Relaxed structures from a DFT study of Se on S's site in free-standing monolayer 2H-WS2

They can include metastable forms and reference structures, such as a clean host or a free molecule. Learned potentials proposed many of the starting structures, and made any amorphous part.

A slab (S71SeW36, charge +2, net moment 2 μB), relaxed in r2SCAN+rVV10:
108
Lattice="19.0199 0 0 -9.5099 16.4717 0 0 0 19" pbc="T T F"
S 6.34 1.826 7.842
S 9.507 1.831 7.837
S 12.684 1.831 7.837
S 4.752 4.575 7.843
S 7.927 4.576 7.838
S 11.095 4.572 7.836
S 14.263 4.576 7.839
S -3.169 7.318 7.838
S -0.002 7.318 7.843
S 3.173 7.321 7.84
S 6.34 7.317 7.838
S 9.507 7.322 7.837
S 12.682 7.322 7.836
S -4.758 10.068 7.837
S -1.582 10.067 7.837
S 1.585 10.062 7.837
S 4.753 10.067 7.836
S 7.928 10.068 7.837
S 11.095 10.063 7.838
S -6.337 12.814 7.842
S -3.171 12.809 7.839
S -0.003 12.813 7.837
S 3.174 12.813 7.836
S 6.341 12.808 7.838
S 9.509 12.814 7.842
S -4.761 15.559 7.847
S -1.583 15.558 7.839
S 1.586 15.553 7.836
S 4.757 15.559 7.841
S -0.001 1.832 7.901
S 3.17 1.831 7.857
S 15.856 1.827 7.853
S -1.58 4.573 7.853
S 1.584 4.568 7.856
S -7.925 15.556 7.858
S 7.933 15.562 7.854
W 3.169 0 9.419
W 9.515 0.002 9.399
W 12.675 0.002 9.4
W 1.602 2.749 9.434
W 4.766 2.748 9.409
W 7.923 2.747 9.401
W 11.095 2.74 9.398
W 14.265 2.748 9.403
W 17.415 2.757 9.432
W 0.005 5.497 9.414
W 3.169 5.497 9.407
W 6.342 5.486 9.402
W 9.515 5.493 9.399
W 12.674 5.494 9.399
W 15.846 5.489 9.404
W -4.751 8.239 9.399
W -1.59 8.24 9.401
W 1.586 8.232 9.402
W 4.761 8.239 9.4
W 7.921 8.238 9.4
W 11.095 8.23 9.399
W -3.17 10.976 9.4
W 0.005 10.984 9.399
W 3.166 10.984 9.398
W 6.34 10.974 9.399
W 9.515 10.982 9.402
W 12.676 10.982 9.401
W -4.749 13.727 9.406
W -1.589 13.728 9.401
W 1.586 13.721 9.398
W 4.76 13.727 9.4
W 7.92 13.724 9.406
W 11.097 13.716 9.408
W -3.167 16.466 9.405
W 6.338 16.464 9.412
W 9.517 16.456 9.434
S 3.195 1.831 10.982
S 6.348 1.826 10.968
S 9.509 1.831 10.962
S 12.677 1.831 10.963
S 15.828 1.825 10.977
S -1.593 4.597 10.978
S 1.594 4.592 10.979
S 4.759 4.581 10.968
S 7.93 4.577 10.963
S 11.094 4.572 10.961
S 14.256 4.58 10.964
S -3.173 7.323 10.964
S -0.003 7.33 10.968
S 3.176 7.329 10.965
S 6.342 7.319 10.963
S 9.508 7.322 10.962
S 12.681 7.322 10.961
S -4.757 10.066 10.963
S -1.582 10.069 10.963
S 1.586 10.065 10.962
S 4.752 10.068 10.962
S 7.927 10.066 10.963
S 11.095 10.06 10.963
S -6.334 12.806 10.968
S -3.167 12.806 10.965
S -0.001 12.812 10.962
S 3.172 12.812 10.961
S 6.337 12.803 10.964
S 9.507 12.806 10.968
S -7.913 15.534 10.981
S 7.917 15.54 10.978
S -4.75 15.553 10.972
S -1.578 15.557 10.964
S 1.585 15.552 10.961
S 4.746 15.553 10.966
Se -0.003 1.832 11.164

A slab (S71SeW36, charge +1, net moment 1 μB), relaxed in r2SCAN+rVV10:
108
Lattice="19.0199 0 0 -9.5099 16.4717 0 0 0 19" pbc="T T F"
S 6.342 1.827 7.841
S 9.508 1.827 7.837
S 12.681 1.832 7.84
S 4.752 4.572 7.843
S 7.925 4.577 7.837
S 11.098 4.573 7.837
S 14.264 4.572 7.843
S -3.166 7.318 7.841
S -0.002 7.314 7.846
S 3.169 7.323 7.841
S 6.343 7.318 7.837
S 9.508 7.318 7.836
S 12.68 7.323 7.837
S -4.757 10.064 7.837
S -1.585 10.068 7.839
S 1.588 10.063 7.838
S 4.753 10.064 7.837
S 7.925 10.069 7.837
S 11.098 10.065 7.837
S -6.34 12.815 7.841
S -3.168 12.81 7.839
S -0.002 12.809 7.837
S 3.171 12.815 7.838
S 6.343 12.81 7.84
S 9.508 12.81 7.843
S -4.761 15.556 7.846
S -1.586 15.559 7.839
S 1.589 15.555 7.838
S 4.757 15.556 7.845
S -0.002 1.828 7.904
S 3.166 1.833 7.858
S 15.858 1.829 7.858
S -1.583 4.574 7.858
S 1.586 4.57 7.857
S -7.924 15.558 7.858
S 7.928 15.562 7.858
W 3.172 0.002 9.419
W 12.679 0.004 9.404
W 4.766 2.743 9.409
W 7.927 2.75 9.401
W 11.089 2.742 9.401
W 14.264 2.743 9.409
W 1.598 2.752 9.435
W 17.42 2.76 9.437
W 0.005 5.49 9.418
W 3.174 5.5 9.409
W 6.337 5.488 9.402
W 9.515 5.487 9.399
W 12.679 5.496 9.402
W 15.841 5.492 9.409
W -4.751 8.233 9.401
W -1.585 8.243 9.405
W 1.581 8.234 9.404
W 4.761 8.234 9.401
W 7.926 8.24 9.399
W 11.09 8.232 9.399
W -6.339 10.984 9.401
W -3.174 10.978 9.401
W 0.005 10.978 9.401
W 3.17 10.986 9.4
W 6.335 10.976 9.401
W 9.515 10.976 9.402
W -4.748 13.721 9.405
W -1.584 13.731 9.402
W 1.58 13.723 9.401
W 4.759 13.722 9.404
W 7.923 13.725 9.409
W 11.093 13.718 9.409
W 9.516 16.449 9.436
W -3.172 16.468 9.405
W 0.005 16.468 9.401
W 6.332 16.466 9.418
S 3.192 1.832 10.983
S 6.35 1.828 10.968
S 9.508 1.828 10.964
S 12.672 1.832 10.968
S 15.83 1.827 10.983
S -1.595 4.598 10.984
S 1.599 4.594 10.983
S 4.759 4.577 10.97
S 7.927 4.578 10.964
S 11.096 4.574 10.964
S 14.256 4.577 10.97
S -3.17 7.325 10.968
S -0.002 7.328 10.972
S 3.174 7.33 10.968
S 6.345 7.32 10.964
S 9.508 7.318 10.962
S 12.678 7.324 10.964
S -4.757 10.063 10.965
S -1.585 10.071 10.965
S 1.589 10.067 10.965
S 4.753 10.064 10.964
S 7.925 10.066 10.964
S 11.098 10.062 10.964
S -6.336 12.807 10.969
S -3.165 12.808 10.966
S -0.002 12.809 10.964
S 3.168 12.812 10.965
S 6.339 12.803 10.968
S 9.508 12.801 10.97
S -7.909 15.535 10.983
S -4.75 15.55 10.973
S 4.745 15.549 10.972
S 7.913 15.539 10.982
S -1.582 15.558 10.966
S 1.586 15.553 10.965
Se -0.001 1.828 11.164

A slab (S71SeW36), relaxed in r2SCAN+rVV10:
108
Lattice="19.0199 0 0 -9.5099 16.4717 0 0 0 19" pbc="T T F"
S 6.339 1.829 7.84
S 9.511 1.829 7.836
S 12.682 1.829 7.841
S 4.753 4.574 7.843
S 7.924 4.574 7.835
S 11.096 4.574 7.835
S 14.267 4.574 7.843
S -3.168 7.319 7.841
S 0 7.315 7.847
S 3.169 7.32 7.841
S 6.339 7.32 7.835
S 9.51 7.32 7.833
S 12.681 7.32 7.835
S -4.754 10.066 7.836
S -1.584 10.065 7.838
S 1.585 10.065 7.838
S 4.755 10.066 7.836
S 7.925 10.066 7.835
S 11.095 10.066 7.835
S -6.34 12.812 7.84
S -3.17 12.812 7.838
S 0.001 12.811 7.837
S 3.172 12.812 7.838
S 6.341 12.813 7.841
S 9.51 12.813 7.843
S -4.759 15.559 7.846
S -1.586 15.556 7.838
S 1.587 15.556 7.838
S 4.761 15.559 7.847
S 0 1.83 7.906
S 3.165 1.831 7.859
S 15.855 1.83 7.86
S -1.583 4.571 7.86
S 1.583 4.571 7.859
S -7.928 15.56 7.86
S 7.928 15.56 7.86
W 6.342 -0.001 9.404
W 9.51 -0.001 9.4
W 12.679 -0.001 9.405
W 4.761 2.746 9.409
W 7.927 2.745 9.399
W 11.094 2.745 9.4
W 14.26 2.746 9.41
W 1.601 2.755 9.438
W 17.419 2.755 9.439
W -3.174 5.495 9.409
W 0 5.494 9.42
W 3.174 5.495 9.409
W 6.342 5.491 9.4
W 9.51 5.49 9.397
W 12.679 5.491 9.4
W -4.756 8.237 9.399
W -1.585 8.238 9.404
W 1.586 8.238 9.404
W 4.756 8.237 9.4
W 7.926 8.235 9.397
W 11.095 8.235 9.397
W -6.339 10.979 9.399
W -3.169 10.981 9.399
W 0 10.981 9.4
W 3.17 10.981 9.4
W 6.34 10.979 9.4
W 9.51 10.979 9.4
W -7.922 13.721 9.409
W -4.753 13.725 9.404
W -1.584 13.726 9.4
W 1.585 13.726 9.4
W 4.754 13.725 9.405
W 7.924 13.721 9.41
W -6.337 16.47 9.419
W 6.338 16.47 9.42
W 9.511 16.453 9.439
S 3.193 1.829 10.983
S 6.348 1.829 10.966
S 9.51 1.83 10.962
S 12.672 1.829 10.967
S 15.827 1.829 10.985
S -1.596 4.596 10.984
S 1.596 4.596 10.984
S 4.763 4.579 10.968
S 7.928 4.576 10.961
S 11.093 4.576 10.961
S 14.258 4.58 10.969
S -3.174 7.328 10.967
S 0 7.331 10.972
S 3.174 7.328 10.967
S 6.343 7.322 10.961
S 9.51 7.32 10.959
S 12.678 7.322 10.961
S -4.755 10.066 10.962
S -1.585 10.069 10.964
S 1.586 10.069 10.964
S 4.756 10.066 10.962
S 7.925 10.063 10.961
S 11.096 10.063 10.961
S -6.335 12.804 10.967
S -3.167 12.809 10.964
S 0 12.811 10.963
S 3.168 12.809 10.964
S 6.336 12.804 10.967
S 9.511 12.802 10.969
S -7.911 15.536 10.983
S 7.914 15.536 10.984
S -4.746 15.551 10.972
S -1.582 15.555 10.964
S 1.583 15.555 10.964
S 4.747 15.551 10.973
Se 0 1.83 11.167

A slab (S71SeW36), relaxed in HSE06:
108
Lattice="18.9535 0 0 -9.4768 16.4142 0 0 0 19" pbc="T T F"
S 6.317 1.823 7.846
S 9.477 1.823 7.842
S 12.637 1.823 7.846
S 4.737 4.558 7.849
S 7.897 4.559 7.842
S 11.057 4.559 7.841
S 14.217 4.558 7.848
S -3.158 7.295 7.846
S 3.158 7.295 7.846
S 6.317 7.295 7.842
S 9.477 7.295 7.84
S 12.636 7.295 7.841
S -4.738 10.031 7.842
S -1.579 10.03 7.844
S 1.579 10.03 7.844
S 4.738 10.031 7.842
S 7.897 10.031 7.842
S 11.056 10.031 7.842
S -6.318 12.768 7.846
S -3.16 12.768 7.844
S 0 12.767 7.843
S 3.16 12.768 7.844
S 6.318 12.768 7.846
S 9.477 12.768 7.849
S -1.581 15.502 7.844
S 1.581 15.502 7.844
S 0 1.824 7.909
S 3.154 1.824 7.865
S 15.799 1.824 7.864
S -1.578 4.555 7.864
S 1.578 4.555 7.864
S 0 7.29 7.852
S -7.9 15.506 7.865
S -4.743 15.505 7.852
S 4.743 15.505 7.852
S 7.9 15.506 7.865
W 3.162 -0.002 9.42
W 6.32 -0.001 9.405
W 9.477 -0.001 9.401
W 12.634 -0.001 9.405
W 1.596 2.745 9.438
W 4.744 2.736 9.41
W 7.899 2.736 9.401
W 11.055 2.736 9.401
W 14.209 2.736 9.41
W 17.358 2.745 9.438
W -3.163 5.476 9.409
W 0 5.475 9.42
W 3.162 5.476 9.41
W 6.32 5.472 9.402
W 9.477 5.471 9.398
W 12.634 5.472 9.401
W -4.739 8.208 9.401
W -1.58 8.209 9.405
W 1.58 8.209 9.405
W 4.739 8.208 9.401
W 7.898 8.207 9.398
W 11.056 8.207 9.398
W -6.317 10.941 9.401
W -3.158 10.943 9.401
W 0 10.943 9.401
W 3.159 10.943 9.401
W 6.317 10.941 9.401
W 9.477 10.941 9.402
W -7.895 13.673 9.41
W -4.737 13.677 9.405
W -1.579 13.678 9.401
W 1.579 13.678 9.401
W 4.737 13.677 9.405
W 7.895 13.673 9.41
W 6.315 16.412 9.42
W 9.477 16.396 9.438
S 3.182 1.823 10.98
S 6.326 1.823 10.964
S 9.477 1.823 10.959
S 12.628 1.823 10.963
S 15.771 1.823 10.979
S -1.59 4.58 10.979
S 1.59 4.58 10.98
S 4.746 4.564 10.965
S 7.9 4.56 10.958
S 11.054 4.56 10.958
S 14.208 4.564 10.965
S -3.163 7.302 10.963
S 0 7.305 10.968
S 3.163 7.303 10.963
S 6.32 7.297 10.958
S 9.477 7.295 10.956
S 12.634 7.297 10.958
S -4.738 10.031 10.959
S -1.579 10.034 10.96
S 1.58 10.034 10.96
S 4.738 10.031 10.959
S 7.897 10.028 10.958
S 11.057 10.028 10.958
S -6.313 12.759 10.963
S -3.156 12.765 10.961
S 0 12.767 10.959
S 3.157 12.765 10.96
S 6.314 12.76 10.963
S 9.477 12.758 10.965
S -7.885 15.482 10.98
S -4.73 15.497 10.968
S -1.577 15.501 10.961
S 1.577 15.501 10.96
S 4.73 15.497 10.968
S 7.885 15.482 10.979
Se 0 1.824 11.16

A slab (S71SeW36, charge -1, net moment 1 μB), relaxed in r2SCAN+rVV10:
108
Lattice="19.0199 0 0 -9.5099 16.4717 0 0 0 19" pbc="T T F"
S 6.34 1.829 7.844
S 9.512 1.83 7.84
S 12.682 1.829 7.846
S 4.754 4.575 7.846
S 7.925 4.575 7.838
S 11.097 4.574 7.839
S 14.268 4.575 7.848
S -3.167 7.319 7.846
S 3.168 7.32 7.845
S 6.34 7.32 7.839
S 9.511 7.321 7.837
S 12.681 7.32 7.839
S -4.753 10.066 7.84
S -1.584 10.064 7.843
S 1.586 10.064 7.843
S 4.756 10.067 7.84
S 7.925 10.067 7.839
S 11.096 10.066 7.839
S -6.34 12.813 7.844
S -3.17 12.811 7.842
S 0.002 12.812 7.842
S 3.171 12.812 7.843
S 6.341 12.812 7.846
S 9.511 12.814 7.846
S -4.758 15.56 7.849
S -1.585 15.557 7.841
S 1.588 15.556 7.843
S 0.001 1.832 7.912
S 3.165 1.831 7.863
S 15.856 1.83 7.865
S -1.583 4.571 7.865
S 1.584 4.571 7.864
S 0.001 7.316 7.851
S -7.927 15.56 7.863
S 4.761 15.56 7.852
S 7.928 15.561 7.864
W 6.343 -0.001 9.404
W 9.51 0 9.401
W 12.68 -0.001 9.406
W 4.762 2.748 9.409
W 7.928 2.746 9.4
W 11.094 2.746 9.401
W 14.26 2.746 9.412
W 1.604 2.756 9.439
W 17.419 2.755 9.441
W -3.174 5.495 9.412
W 0.001 5.494 9.422
W 3.176 5.495 9.41
W 6.342 5.492 9.4
W 9.511 5.49 9.397
W 12.679 5.491 9.402
W -4.755 8.238 9.401
W -1.584 8.238 9.406
W 1.586 8.238 9.406
W 4.758 8.237 9.401
W 7.925 8.236 9.397
W 11.096 8.236 9.397
W -6.337 10.979 9.4
W -3.169 10.981 9.401
W 0.001 10.98 9.402
W 3.17 10.98 9.402
W 6.341 10.979 9.401
W 9.51 10.979 9.401
W -7.922 13.721 9.409
W -4.752 13.725 9.404
W -1.584 13.727 9.401
W 1.586 13.726 9.402
W 4.754 13.726 9.407
W 7.924 13.721 9.411
W -6.336 16.469 9.42
W 6.338 16.47 9.422
W 9.511 16.452 9.44
S 3.195 1.83 10.981
S 6.349 1.829 10.964
S 9.511 1.831 10.96
S 12.671 1.83 10.966
S 15.827 1.828 10.984
S -1.596 4.597 10.983
S 1.598 4.596 10.982
S 4.764 4.58 10.967
S 7.928 4.577 10.959
S 11.093 4.576 10.96
S 14.258 4.581 10.968
S -3.173 7.328 10.966
S 0.002 7.331 10.971
S 3.174 7.328 10.965
S 6.344 7.322 10.959
S 9.511 7.321 10.957
S 12.677 7.323 10.959
S -4.754 10.067 10.96
S -1.585 10.069 10.963
S 1.587 10.068 10.963
S 4.757 10.066 10.961
S 7.925 10.063 10.96
S 11.097 10.063 10.959
S -6.335 12.804 10.964
S -3.167 12.809 10.962
S 0.001 12.812 10.961
S 3.168 12.809 10.963
S 6.337 12.803 10.966
S 9.512 12.802 10.967
S -7.91 15.535 10.981
S 7.914 15.536 10.983
S -4.745 15.552 10.969
S -1.582 15.556 10.962
S 1.583 15.555 10.963
S 4.748 15.552 10.972
Se 0.002 1.831 11.163

A slab (S71SeW36, charge -1, net moment 1 μB), relaxed in r2SCAN+rVV10:
108
Lattice="19.0199 0 0 -9.5099 16.4717 0 0 0 19" pbc="T T F"
S 6.338 1.829 7.844
S 9.51 1.828 7.839
S 12.682 1.829 7.844
S 4.753 4.573 7.846
S 7.925 4.575 7.839
S 11.095 4.574 7.839
S 14.267 4.573 7.846
S -3.169 7.32 7.844
S 0 7.314 7.85
S 3.169 7.32 7.844
S 6.339 7.32 7.839
S 9.51 7.319 7.837
S 12.681 7.32 7.839
S -4.754 10.065 7.84
S -1.584 10.065 7.842
S 1.584 10.064 7.842
S 4.755 10.065 7.84
S 7.925 10.067 7.839
S 11.094 10.066 7.839
S -6.34 12.813 7.844
S -3.171 12.812 7.842
S 0 12.81 7.841
S 3.171 12.812 7.842
S 6.339 12.812 7.844
S 9.51 12.812 7.846
S -4.76 15.558 7.85
S -1.586 15.557 7.842
S 1.586 15.556 7.842
S 0 1.828 7.91
S 3.166 1.831 7.862
S 15.854 1.83 7.862
S -1.583 4.571 7.862
S 1.582 4.571 7.862
S -7.928 15.56 7.863
S 4.76 15.558 7.85
S 7.928 15.56 7.863
W 6.342 -0.001 9.405
W 9.51 -0.001 9.401
W 12.678 -0.002 9.405
W 4.76 2.746 9.41
W 7.927 2.745 9.4
W 11.093 2.745 9.4
W 14.26 2.746 9.41
W 1.603 2.755 9.438
W 17.417 2.755 9.438
W -3.174 5.494 9.41
W 0 5.494 9.42
W 3.174 5.494 9.409
W 6.341 5.491 9.401
W 9.51 5.49 9.398
W 12.678 5.491 9.401
W -4.756 8.237 9.4
W -1.585 8.237 9.405
W 1.585 8.237 9.405
W 4.756 8.236 9.4
W 7.925 8.235 9.398
W 11.095 8.235 9.398
W -6.34 10.979 9.4
W -3.17 10.981 9.401
W 0 10.981 9.401
W 3.17 10.981 9.401
W 6.34 10.979 9.401
W 9.51 10.979 9.401
W -4.753 13.725 9.405
W -1.585 13.726 9.401
W 1.585 13.726 9.401
W 4.753 13.725 9.405
W 7.923 13.72 9.41
W 11.097 13.72 9.41
W -6.337 16.47 9.42
W 6.337 16.47 9.42
W 9.51 16.451 9.439
S 3.194 1.829 10.982
S 6.347 1.83 10.965
S 9.51 1.829 10.961
S 12.672 1.83 10.965
S 15.826 1.829 10.982
S -1.595 4.596 10.982
S 1.595 4.596 10.981
S 4.763 4.579 10.967
S 7.928 4.576 10.959
S 11.092 4.576 10.96
S 14.258 4.579 10.967
S -3.175 7.327 10.965
S 0 7.329 10.97
S 3.174 7.328 10.965
S 6.342 7.322 10.96
S 9.51 7.319 10.957
S 12.678 7.322 10.96
S -4.755 10.065 10.96
S -1.585 10.069 10.962
S 1.585 10.069 10.962
S 4.755 10.065 10.96
S 7.925 10.063 10.96
S 11.094 10.063 10.96
S -6.335 12.804 10.965
S -3.168 12.809 10.962
S 0 12.81 10.961
S 3.168 12.809 10.962
S 6.335 12.804 10.965
S 9.51 12.801 10.967
S -7.913 15.536 10.982
S 7.913 15.536 10.982
S -4.746 15.551 10.97
S -1.582 15.555 10.962
S 1.581 15.555 10.962
S 4.747 15.55 10.97
Se 0 1.829 11.163

A slab (S71SeW36, charge -2), relaxed in r2SCAN+rVV10:
108
Lattice="19.0199 0 0 -9.5099 16.4717 0 0 0 19" pbc="T T F"
S 6.34 1.83 7.848
S 9.512 1.83 7.842
S 12.683 1.83 7.848
S 4.755 4.575 7.848
S 7.926 4.576 7.842
S 11.098 4.575 7.841
S 14.269 4.575 7.849
S -3.167 7.32 7.848
S 3.17 7.32 7.848
S 6.341 7.321 7.842
S 9.512 7.321 7.841
S 12.683 7.32 7.842
S -4.753 10.067 7.842
S -1.583 10.065 7.845
S 1.587 10.066 7.844
S 4.756 10.067 7.843
S 7.927 10.067 7.841
S 11.096 10.067 7.842
S -6.339 12.813 7.848
S -3.169 12.812 7.844
S 0.002 12.812 7.845
S 3.173 12.812 7.845
S 6.342 12.813 7.849
S 9.512 12.814 7.849
S -1.584 15.557 7.844
S 1.588 15.557 7.845
S 0.002 1.831 7.916
S 3.168 1.831 7.865
S 15.857 1.831 7.866
S -1.581 4.572 7.865
S 1.585 4.572 7.866
S 0.002 7.316 7.853
S -7.926 15.561 7.865
S -4.758 15.56 7.852
S 4.762 15.56 7.853
S 7.929 15.561 7.866
W 9.511 0 9.401
W 4.761 2.749 9.41
W 7.93 2.747 9.401
W 11.094 2.748 9.401
W 14.263 2.748 9.411
W 1.607 2.757 9.439
W 17.417 2.758 9.44
W -3.171 5.493 9.41
W 0.001 5.494 9.421
W 3.177 5.493 9.41
W 6.342 5.491 9.401
W 9.513 5.489 9.398
W 12.679 5.491 9.401
W -4.756 8.24 9.401
W -1.582 8.239 9.406
W 1.585 8.24 9.406
W 4.759 8.239 9.401
W 7.925 8.238 9.398
W 11.098 8.237 9.398
W -6.337 10.977 9.401
W -3.169 10.981 9.401
W 0.003 10.98 9.402
W 3.171 10.981 9.401
W 6.342 10.978 9.401
W 9.511 10.979 9.401
W -7.923 13.723 9.41
W -4.75 13.727 9.405
W -1.584 13.729 9.401
W 1.588 13.728 9.402
W 4.754 13.728 9.406
W 7.927 13.722 9.41
W 9.513 16.449 9.44
W -6.336 16.47 9.421
W -3.166 16.469 9.405
W 3.171 16.469 9.406
W 6.338 16.47 9.421
S 3.196 1.829 10.98
S 6.35 1.83 10.962
S 9.512 1.831 10.958
S 12.673 1.83 10.962
S 15.828 1.829 10.98
S -1.594 4.598 10.981
S 1.598 4.598 10.98
S 4.765 4.58 10.966
S 7.929 4.577 10.957
S 11.094 4.577 10.958
S 14.259 4.581 10.965
S -3.172 7.328 10.962
S 0.002 7.331 10.968
S 3.176 7.328 10.962
S 6.344 7.322 10.957
S 9.512 7.321 10.954
S 12.679 7.322 10.957
S -4.753 10.067 10.959
S -1.584 10.07 10.96
S 1.587 10.07 10.961
S 4.757 10.067 10.959
S 7.927 10.064 10.958
S 11.097 10.064 10.957
S -6.334 12.805 10.962
S -3.166 12.81 10.96
S 0.002 12.812 10.958
S 3.169 12.81 10.96
S 6.338 12.805 10.962
S 9.512 12.803 10.965
S -7.91 15.537 10.981
S 7.914 15.537 10.98
S -4.745 15.552 10.968
S -1.58 15.556 10.961
S 1.584 15.556 10.96
S 4.749 15.552 10.969
Se 0.002 1.831 11.159

A slab (S71SeW36, charge -2), relaxed in r2SCAN+rVV10:
108
Lattice="19.0199 0 0 -9.5099 16.4717 0 0 0 19" pbc="T T F"
S 6.338 1.829 7.848
S 9.509 1.828 7.843
S 12.68 1.828 7.848
S 4.753 4.574 7.849
S 7.923 4.574 7.842
S 11.095 4.574 7.842
S 14.266 4.574 7.849
S -3.17 7.319 7.848
S 3.168 7.319 7.848
S 6.338 7.319 7.842
S 9.509 7.32 7.841
S 12.68 7.319 7.842
S -4.755 10.065 7.843
S -1.585 10.064 7.845
S 1.584 10.064 7.845
S 4.753 10.065 7.843
S 7.924 10.066 7.842
S 11.094 10.066 7.842
S -6.341 12.812 7.848
S -3.172 12.811 7.845
S -0.001 12.81 7.845
S 3.17 12.811 7.845
S 6.339 12.812 7.848
S 9.509 12.812 7.849
S -1.587 15.556 7.845
S 1.585 15.556 7.845
S -0.001 1.829 7.915
S 3.165 1.83 7.865
S 15.854 1.829 7.865
S -1.584 4.571 7.865
S 1.582 4.57 7.865
S -0.001 7.314 7.853
S -7.928 15.559 7.865
S -4.761 15.558 7.852
S 4.759 15.558 7.853
S 7.927 15.559 7.865
W 9.509 -0.001 9.401
W 4.758 2.747 9.41
W 7.928 2.745 9.401
W 11.091 2.745 9.401
W 14.26 2.747 9.41
W 1.604 2.756 9.439
W 17.414 2.756 9.439
W -0.001 5.493 9.421
W 3.173 5.492 9.41
W 6.341 5.49 9.402
W 9.509 5.488 9.399
W 12.678 5.49 9.402
W 15.845 5.492 9.41
W -1.584 8.237 9.406
W 1.583 8.237 9.406
W 4.757 8.237 9.401
W 7.923 8.236 9.399
W 11.096 8.236 9.399
W 14.261 8.237 9.401
W -3.171 10.98 9.401
W -0.001 10.979 9.402
W 3.169 10.98 9.402
W 6.338 10.977 9.401
W 9.509 10.978 9.402
W 12.68 10.977 9.401
W -4.753 13.725 9.405
W -1.587 13.726 9.402
W 1.585 13.726 9.402
W 4.751 13.725 9.406
W 7.924 13.721 9.41
W 11.094 13.721 9.41
W 9.509 16.447 9.439
W -6.338 16.469 9.42
W -3.169 16.468 9.405
W 3.168 16.468 9.406
W 6.336 16.469 9.421
S 3.193 1.828 10.979
S 6.347 1.829 10.962
S 9.509 1.829 10.959
S 12.671 1.829 10.962
S 15.825 1.828 10.98
S -1.597 4.596 10.98
S 1.595 4.596 10.98
S 4.762 4.579 10.965
S 7.926 4.576 10.958
S 11.092 4.575 10.958
S 14.256 4.579 10.965
S -3.175 7.327 10.962
S -0.001 7.329 10.968
S 3.173 7.327 10.962
S 6.341 7.321 10.958
S 9.509 7.32 10.955
S 12.677 7.321 10.958
S -4.756 10.065 10.959
S -1.586 10.068 10.961
S 1.585 10.068 10.961
S 4.754 10.065 10.959
S 7.924 10.062 10.958
S 11.094 10.062 10.958
S -6.337 12.803 10.962
S -3.169 12.808 10.96
S -0.001 12.81 10.958
S 3.167 12.808 10.961
S 6.335 12.803 10.962
S 9.509 12.801 10.965
S -7.913 15.536 10.979
S 7.911 15.536 10.98
S -4.748 15.551 10.968
S -1.583 15.555 10.96
S 1.581 15.554 10.961
S 4.746 15.551 10.968
Se -0.001 1.829 11.159

A slab (S71SeW36), relaxed in rev-vdW-DF2:
108
Lattice="19.0394 0 0 -9.5197 16.4886 0 0 0 19" pbc="T T F"
S 3.168 1.833 7.844
S 6.345 1.831 7.826
S 9.52 1.831 7.822
S 12.695 1.831 7.827
S 15.871 1.833 7.845
S -1.585 4.576 7.845
S 1.584 4.576 7.844
S 4.758 4.579 7.828
S 7.932 4.58 7.822
S 11.107 4.58 7.822
S 14.281 4.579 7.829
S -3.172 7.328 7.826
S 0 7.324 7.832
S 3.172 7.328 7.826
S 6.346 7.328 7.822
S 9.52 7.328 7.82
S 12.694 7.328 7.822
S -4.759 10.077 7.822
S -1.586 10.076 7.824
S 1.586 10.076 7.824
S 4.759 10.077 7.822
S 7.933 10.077 7.822
S 11.106 10.077 7.822
S -6.346 12.826 7.826
S -3.174 12.825 7.824
S 0 12.825 7.823
S 3.174 12.826 7.824
S 6.347 12.826 7.827
S 9.52 12.826 7.828
S -7.936 15.577 7.844
S -4.764 15.575 7.831
S -1.588 15.573 7.824
S 1.588 15.573 7.824
S 4.765 15.575 7.833
S 7.936 15.577 7.845
S -0.001 1.832 7.89
W 3.176 -0.002 9.417
W 6.348 -0.001 9.402
W 9.52 0 9.398
W 12.692 -0.001 9.403
W 4.765 2.749 9.406
W 7.935 2.748 9.398
W 11.105 2.748 9.398
W 14.274 2.749 9.407
W 1.602 2.758 9.435
W 17.437 2.758 9.436
W -3.177 5.501 9.407
W 0 5.5 9.417
W 3.177 5.501 9.407
W 6.348 5.497 9.399
W 9.52 5.496 9.396
W 12.691 5.497 9.399
W -4.761 8.246 9.398
W -1.587 8.246 9.403
W 1.587 8.247 9.403
W 4.761 8.246 9.398
W 7.933 8.244 9.396
W 11.106 8.244 9.396
W -6.346 10.991 9.398
W -3.173 10.993 9.398
W 0 10.993 9.399
W 3.173 10.993 9.399
W 6.346 10.991 9.399
W 9.52 10.99 9.399
W -7.931 13.735 9.406
W -4.759 13.739 9.402
W -1.586 13.74 9.399
W 1.586 13.74 9.399
W 4.759 13.739 9.403
W 7.931 13.735 9.407
W 6.344 16.487 9.418
W 9.52 16.471 9.436
S 3.196 1.831 10.993
S 6.354 1.832 10.977
S 9.519 1.832 10.974
S 12.685 1.832 10.978
S 15.843 1.831 10.995
S -1.598 4.602 10.994
S 1.597 4.601 10.994
S 4.767 4.584 10.979
S 7.935 4.581 10.973
S 11.104 4.581 10.973
S 14.272 4.585 10.98
S -3.177 7.336 10.978
S 0 7.338 10.983
S 3.177 7.336 10.978
S 6.348 7.33 10.973
S 9.52 7.328 10.971
S 12.691 7.33 10.973
S -4.76 10.077 10.973
S -1.587 10.08 10.975
S 1.587 10.08 10.975
S 4.76 10.076 10.974
S 7.933 10.074 10.973
S 11.107 10.074 10.973
S -6.342 12.818 10.978
S -3.171 12.823 10.975
S 0 12.825 10.974
S 3.171 12.823 10.976
S 6.343 12.817 10.978
S 9.52 12.816 10.979
S -7.92 15.553 10.993
S -4.752 15.568 10.982
S -1.584 15.571 10.975
S 1.584 15.571 10.975
S 4.752 15.567 10.983
S 7.921 15.553 10.994
Se 0 1.833 11.18
